Relaxed structures from a DFT study of a vacancy of Si in SiO2 (P3221)

They can include metastable forms, forms that only their symmetry keeps from distorting, and reference structures, such as a clean host or a free molecule. Many lattices were held, and may come from another functional. Learned potentials proposed many of the starting structures, and made any amorphous part.

A supercell with the defect (96 O and 47 Si atoms, charge -3, net moment 1 μB), relaxed in HSE06:
143
Lattice="-12.2981 4.2602 0 -2.4596 -12.7805 0 7.3788 4.2602 10.8321" pbc="T T T"
Si -10.918 -1.934 0.01
Si -3.49 -6.394 0.055
O -11.987 2.396 0.482
O -7.075 2.494 0.532
O -4.517 -10.439 0.595
O -6.851 -6.191 0.609
O -4.548 -1.761 0.624
O -2.045 -6.051 0.682
O -9.467 -1.642 0.664
O -9.512 1.696 1.01
O -4.599 1.758 1.052
O -9.351 -6.681 1.204
O -2.113 -2.468 1.209
O -11.874 -2.431 1.222
O -7.006 -2.369 1.198
O -4.44 -6.811 1.299
Si -10.854 -6.009 1.297
O -2.176 -11.426 1.571
O -11.9 -7.193 1.661
Si -6.058 2.025 1.696
Si -10.918 2.126 1.661
Si -3.591 -2.277 1.817
Si -8.464 -2.115 1.831
Si -3.62 -10.832 1.881
Si -5.932 -6.595 1.861
Si -1.03 -6.469 1.862
O -4.105 -3.682 2.421
O -6.545 0.664 2.404
Si 1.547 0.827 2.441
O -8.898 -3.507 2.5
O -10.787 3.474 2.51
O -6.425 -7.954 2.564
O -1.535 -7.794 2.624
O 0.886 -3.369 2.568
O -1.952 0.761 2.628
O -10.914 -5.132 2.681
O -3.507 -9.536 2.847
O -5.949 3.163 2.826
O -0.961 -5.248 2.915
O -5.981 -5.407 2.958
O -3.603 -1.209 3.02
O -8.454 -0.988 2.977
Si -9.96 -4.17 3.518
Si -7.493 -8.565 3.616
Si -2.597 -8.47 3.639
Si -5.065 -4.247 3.597
Si -0.065 -4.115 3.623
Si -7.499 0.152 3.618
Si -2.779 -0.027 3.74
O 1.318 1.359 3.947
O -8.419 -7.402 4.207
O -3.564 -7.322 4.237
O -5.986 -3.066 4.177
O -10.86 -3.021 4.204
O -8.371 1.335 4.217
O -1.087 -3.07 4.285
O -3.808 0.988 4.431
O -9.141 -4.935 4.678
O -6.575 -0.565 4.742
O -4.174 -4.856 4.797
O 0.855 -4.789 4.763
O -1.768 -0.626 4.842
O -4.219 3.521 4.825
O -1.821 -9.143 4.882
O -8.927 3.887 5.028
Si 1.189 2.164 5.328
Si -8.603 -6.294 5.354
Si -3.688 -6.254 5.44
Si 1.333 -6.195 5.387
Si -6.078 -1.962 5.366
Si -8.528 2.458 5.437
Si -1.21 -1.994 5.487
Si -3.715 2.163 5.542
O -4.635 -1.758 6.037
O -7.171 -6.023 6.05
O -2.255 -6.007 6.131
O -9.554 -1.741 6.114
O 0.234 -1.734 6.124
O -2.214 2.357 6.073
O 2.607 2.391 6.055
O -7.081 2.322 6.217
O 0.177 1.513 6.417
O -4.739 -6.822 6.519
O 0.249 -6.731 6.452
O 2.731 -2.568 6.487
O -7.116 -2.521 6.46
O -7.152 5.987 6.498
O -2.223 -2.591 6.578
O -4.625 1.73 6.778
Si 3.684 1.9 7.14
Si -6.177 -6.553 7.214
Si -1.163 -6.541 7.191
Si -8.515 -2.312 7.221
Si -3.675 -2.296 7.239
Si 1.327 -2.287 7.177
Si -1.223 1.767 7.241
Si -6.112 1.847 7.379
O -1.615 -7.959 7.789
O -9.062 -3.732 7.76
O -4.227 -3.696 7.802
O 0.78 -3.68 7.802
O -4.274 4.833 7.83
O -6.509 0.431 8.026
O -1.786 0.501 7.996
O 3.279 0.575 7.951
O -0.987 3.015 8.279
O 3.783 3.083 8.262
O -6.055 -5.476 8.379
O -1.011 -5.484 8.399
O 3.847 -5.51 8.417
O -3.56 -1.188 8.364
O 1.432 -1.23 8.4
O -6.045 2.976 8.548
Si 2.297 -8.603 8.92
Si -0.102 4.177 8.927
Si -0.064 -4.327 9.006
Si -5.243 -4.18 9.002
Si 2.366 -0.117 9.074
Si -5.125 4.19 9.051
Si -7.408 -0.277 9.183
Si -2.74 -0.204 9.374
O -6.287 -3.11 9.482
O 1.399 -7.443 9.591
O -1.013 5.349 9.564
O -0.997 -3.254 9.74
O -3.415 1.274 9.663
O -6.128 5.293 9.67
O 3.98 -3.343 9.842
O 1.448 1.004 9.788
O -4.205 -4.902 10.079
O 0.961 -4.933 10.102
O -1.302 -0.679 10.069
O 5.644 3.542 10.105
O 0.869 3.571 10.074
O 3.319 -0.801 10.185
O -4.119 3.707 10.223
O -6.572 -0.959 10.379
Si -1.152 6.521 10.684
Si 1.402 -6.334 10.762
Si -0.962 -2.049 10.824
O -3.631 -0.895 10.804
Si 1.37 2.238 10.817
Si 6.198 2.199 10.778
